Relaxed structures: P-3m1 MgCl2(0001) on Pnnm FeP2(010)

7 cells of MgCl2(0001) on 6 of FeP2(010), with [41-50] along [103]; the film is strained by +2.9% and −1.8% in the plane and −0.2% along its normal. The learned potential PET-MAD placed the film on the substrate, for up to three pairs of terminations. DFT then relaxed up to 6 Å on each side of the interface, with the rest of the substrate held and the rest of the film rigid, and the same atoms of each slab alone.

The interface (56 Cl, 48 Fe, 28 Mg and 96 P atoms), relaxed in r2SCAN+rVV10:
228
Lattice="8.1323 4.9182 0 -8.1323 4.9182 0 0 0 57.6" pbc="T T F"
P -5.42 4.105 6.534
P -2.709 4.105 6.534
P 0.001 4.105 6.534
P 2.712 4.105 6.534
P 5.423 4.105 6.534
P 0.001 9.023 6.534
Fe -4.067 2.541 7.369
Fe -1.356 2.541 7.369
Fe 1.354 2.541 7.369
Fe 4.065 2.54 7.369
Fe -1.356 7.459 7.369
Fe 1.354 7.459 7.369
P 0.001 0.899 7.98
P -5.421 5.817 7.98
P -2.71 5.817 7.98
P 0.001 5.817 7.98
P 2.711 5.817 7.98
P 5.422 5.817 7.98
P -4.066 3.309 9.352
P -1.356 3.309 9.352
P 1.355 3.309 9.352
P 4.066 3.309 9.352
P -1.356 8.227 9.352
P 1.355 8.227 9.352
Fe 0.001 0.005 10.067
Fe -5.421 4.923 10.067
Fe -2.71 4.923 10.067
Fe 0.001 4.923 10.067
Fe 2.712 4.923 10.067
Fe 5.422 4.923 10.067
P -1.354 1.607 10.796
P 1.356 1.606 10.796
P -4.065 6.525 10.796
P -1.354 6.525 10.796
P 1.356 6.525 10.796
P 4.067 6.525 10.796
P -5.422 4.078 12.123
P -2.711 4.078 12.123
P 0 4.078 12.123
P 2.711 4.078 12.123
P 5.422 4.078 12.123
P 0 8.996 12.123
Fe -4.066 2.459 12.857
Fe -1.355 2.459 12.857
Fe 1.355 2.459 12.857
Fe 4.066 2.459 12.857
Fe -1.355 7.377 12.857
Fe 1.355 7.377 12.857
P 0 0.84 13.592
P -5.422 5.758 13.592
P -2.711 5.758 13.592
P 0 5.758 13.592
P 2.711 5.758 13.592
P 5.422 5.758 13.592
P -4.066 3.299 14.933
P -1.355 3.299 14.933
P 1.355 3.299 14.933
P 4.066 3.299 14.933
P -1.355 8.217 14.933
P 1.355 8.217 14.933
Fe 0 0 15.668
Fe -5.421 4.918 15.668
Fe -2.711 4.918 15.668
Fe 0 4.918 15.668
Fe 2.711 4.918 15.668
Fe 5.422 4.918 15.668
P -1.355 1.619 16.402
P 1.355 1.619 16.402
P -4.066 6.537 16.402
P -1.355 6.537 16.402
P 1.355 6.537 16.402
P 4.066 6.537 16.402
P -5.422 4.078 17.744
P -2.711 4.078 17.744
P 0 4.078 17.744
P 2.711 4.078 17.744
P 5.422 4.078 17.744
P 0 8.996 17.744
Fe -4.066 2.459 18.478
Fe -1.355 2.459 18.478
Fe 1.355 2.459 18.478
Fe 4.066 2.459 18.478
Fe -1.355 7.377 18.478
Fe 1.355 7.377 18.478
P 0 0.84 19.213
P -5.422 5.758 19.213
P -2.711 5.758 19.213
P 0 5.758 19.213
P 2.711 5.758 19.213
P 5.422 5.758 19.213
P -4.066 3.299 20.554
P -1.355 3.299 20.554
P 1.355 3.299 20.554
P 4.066 3.299 20.554
P -1.355 8.217 20.554
P 1.355 8.217 20.554
Fe 0 0 21.289
Fe -5.421 4.918 21.289
Fe -2.711 4.918 21.289
Fe 0 4.918 21.289
Fe 2.711 4.918 21.289
Fe 5.422 4.918 21.289
P -1.355 1.619 22.023
P 1.355 1.619 22.023
P -4.066 6.537 22.023
P -1.355 6.537 22.023
P 1.355 6.537 22.023
P 4.066 6.537 22.023
P -5.422 4.062 23.364
P -2.712 4.064 23.365
P 0 4.065 23.363
P 2.712 4.064 23.364
P 5.422 4.064 23.366
P 0 8.981 23.364
Fe -1.356 2.453 24.095
Fe 1.355 2.454 24.093
Fe -4.066 7.37 24.098
Fe -1.356 7.369 24.099
Fe 1.355 7.368 24.098
Fe 4.067 7.368 24.099
P 0 0.842 24.822
P -5.422 5.759 24.822
P -2.712 5.761 24.828
P -0.001 5.76 24.827
P 2.712 5.76 24.827
P 5.423 5.76 24.828
P -4.065 3.277 26.213
P -1.356 3.286 26.201
P 1.356 3.289 26.198
P 4.066 3.283 26.211
P -1.355 8.197 26.212
P 1.354 8.193 26.21
Fe 0.001 0.045 26.79
Fe -5.424 4.959 26.789
Fe -2.713 4.966 26.8
Fe 0 4.966 26.8
Fe 2.712 4.966 26.801
Fe 5.424 4.965 26.801
P -1.346 1.616 27.696
P 1.356 1.605 27.68
P -4.08 6.519 27.704
P -1.358 6.53 27.718
P 1.355 6.527 27.718
P 4.073 6.527 27.72
Cl -4.377 3.965 31.048
Cl -0.88 4.636 31.047
Cl 2.612 5.328 31.082
Cl 6.091 6.041 31.135
Cl -3.201 7.497 31.122
Cl 0.269 8.2 31.075
Cl 1.448 1.854 31.159
Mg -2.823 5.368 32.418
Mg 0.66 6.068 32.401
Mg 4.142 6.768 32.435
Mg -0.501 2.551 32.483
Mg 2.993 3.256 32.508
Mg 6.475 3.958 32.499
Mg -6.307 4.662 32.463
Cl -2.455 3.276 33.802
Cl 1.03 3.989 33.826
Cl -4.744 6.051 33.832
Cl -1.262 6.752 33.802
Cl 2.205 7.469 33.79
Cl -0.11 0.444 33.853
Cl 4.522 4.679 33.852
Cl 1.394 1.903 36.847
Cl -4.415 4.011 36.847
Cl -0.929 4.713 36.847
Cl 2.556 5.416 36.847
Cl 6.041 6.119 36.847
Cl -3.253 7.524 36.847
Cl 0.232 8.226 36.847
Mg -0.546 2.608 38.209
Mg 2.939 3.311 38.209
Mg 6.425 4.013 38.209
Mg -6.355 4.716 38.209
Mg -2.869 5.419 38.209
Mg 0.616 6.121 38.209
Mg 4.101 6.824 38.209
Cl -0.164 0.504 39.568
Cl -2.487 3.315 39.568
Cl 0.998 4.017 39.568
Cl 4.483 4.72 39.568
Cl -4.811 6.125 39.568
Cl -1.325 6.828 39.568
Cl 2.16 7.53 39.568
Cl 1.394 1.903 42.68
Cl -4.415 4.011 42.68
Cl -0.929 4.713 42.68
Cl 2.556 5.416 42.68
Cl 6.041 6.119 42.68
Cl -3.253 7.524 42.68
Cl 0.232 8.226 42.68
Mg -0.546 2.608 44.042
Mg 2.939 3.311 44.042
Mg 6.425 4.013 44.042
Mg -6.355 4.716 44.042
Mg -2.869 5.419 44.042
Mg 0.616 6.121 44.042
Mg 4.101 6.824 44.042
Cl -0.164 0.504 45.401
Cl -2.487 3.315 45.401
Cl 0.998 4.017 45.401
Cl 4.483 4.72 45.401
Cl -4.811 6.125 45.401
Cl -1.325 6.828 45.401
Cl 2.16 7.53 45.401
Cl 1.356 1.944 48.49
Cl -4.453 4.052 48.49
Cl -0.968 4.755 48.49
Cl 2.518 5.457 48.49
Cl 6.003 6.16 48.49
Cl -3.291 7.565 48.49
Cl 0.194 8.268 48.49
Mg -0.585 2.65 49.848
Mg 2.901 3.353 49.848
Mg 6.386 4.055 49.848
Mg -6.394 4.758 49.848
Mg -2.908 5.461 49.848
Mg 0.577 6.163 49.848
Mg 4.062 6.866 49.848
Cl -0.2 0.544 51.22
Cl -2.523 3.355 51.22
Cl 0.962 4.058 51.22
Cl 4.447 4.76 51.22
Cl -4.846 6.165 51.22
Cl -1.361 6.868 51.22
Cl 2.124 7.571 51.22

The strained slab of P-3m1 MgCl2(0001) alone (56 Cl and 28 Mg atoms), relaxed in r2SCAN+rVV10:
84
Lattice="8.1323 4.9182 0 -8.1323 4.9182 0 0 0 33.6" pbc="T T F"
Cl 1.456 1.845 6.71
Cl -4.354 3.952 6.712
Cl -0.87 4.655 6.711
Cl 2.617 5.357 6.71
Cl 6.102 6.06 6.709
Cl -3.192 7.465 6.71
Cl 0.293 8.168 6.712
Mg -0.486 2.552 8.079
Mg 3 3.256 8.079
Mg 6.484 3.958 8.079
Mg -6.295 4.661 8.08
Mg -2.81 5.363 8.079
Mg 0.676 6.066 8.079
Mg 4.161 6.768 8.078
Cl -0.104 0.448 9.438
Cl -2.426 3.259 9.437
Cl 1.06 3.961 9.439
Cl 4.545 4.665 9.437
Cl -4.75 6.07 9.438
Cl -1.265 6.772 9.439
Cl 2.222 7.475 9.438
Cl 1.414 1.907 12.518
Cl -4.395 4.015 12.518
Cl -0.91 4.718 12.518
Cl 2.575 5.42 12.518
Cl 6.061 6.123 12.518
Cl -3.233 7.528 12.518
Cl 0.252 8.231 12.518
Mg -0.527 2.613 13.88
Mg 2.959 3.315 13.88
Mg 6.444 4.018 13.88
Mg -6.335 4.72 13.88
Mg -2.85 5.423 13.88
Mg 0.635 6.126 13.88
Mg 4.12 6.828 13.88
Cl -0.144 0.508 15.239
Cl -2.468 3.319 15.239
Cl 1.017 4.021 15.239
Cl 4.503 4.724 15.239
Cl -4.791 6.129 15.239
Cl -1.306 6.832 15.239
Cl 2.179 7.535 15.239
Cl 1.414 1.907 18.351
Cl -4.395 4.015 18.351
Cl -0.91 4.718 18.351
Cl 2.575 5.42 18.351
Cl 6.061 6.123 18.351
Cl -3.233 7.528 18.351
Cl 0.252 8.231 18.351
Mg -0.527 2.613 19.713
Mg 2.959 3.315 19.713
Mg 6.444 4.018 19.713
Mg -6.335 4.72 19.713
Mg -2.85 5.423 19.713
Mg 0.635 6.126 19.713
Mg 4.12 6.828 19.713
Cl -0.144 0.508 21.072
Cl -2.468 3.319 21.072
Cl 1.017 4.021 21.072
Cl 4.503 4.724 21.072
Cl -4.791 6.129 21.072
Cl -1.306 6.832 21.072
Cl 2.179 7.535 21.072
Cl 1.375 1.948 24.161
Cl -4.434 4.056 24.161
Cl -0.948 4.759 24.161
Cl 2.537 5.461 24.161
Cl 6.022 6.164 24.161
Cl -3.272 7.569 24.161
Cl 0.214 8.272 24.161
Mg -0.565 2.654 25.519
Mg 2.92 3.357 25.519
Mg 6.405 4.06 25.519
Mg -6.374 4.762 25.519
Mg -2.889 5.465 25.519
Mg 0.596 6.168 25.519
Mg 4.082 6.87 25.519
Cl -0.18 0.549 26.891
Cl -2.504 3.359 26.891
Cl 0.982 4.062 26.891
Cl 4.467 4.764 26.891
Cl -4.827 6.17 26.891
Cl -1.342 6.872 26.891
Cl 2.143 7.575 26.891
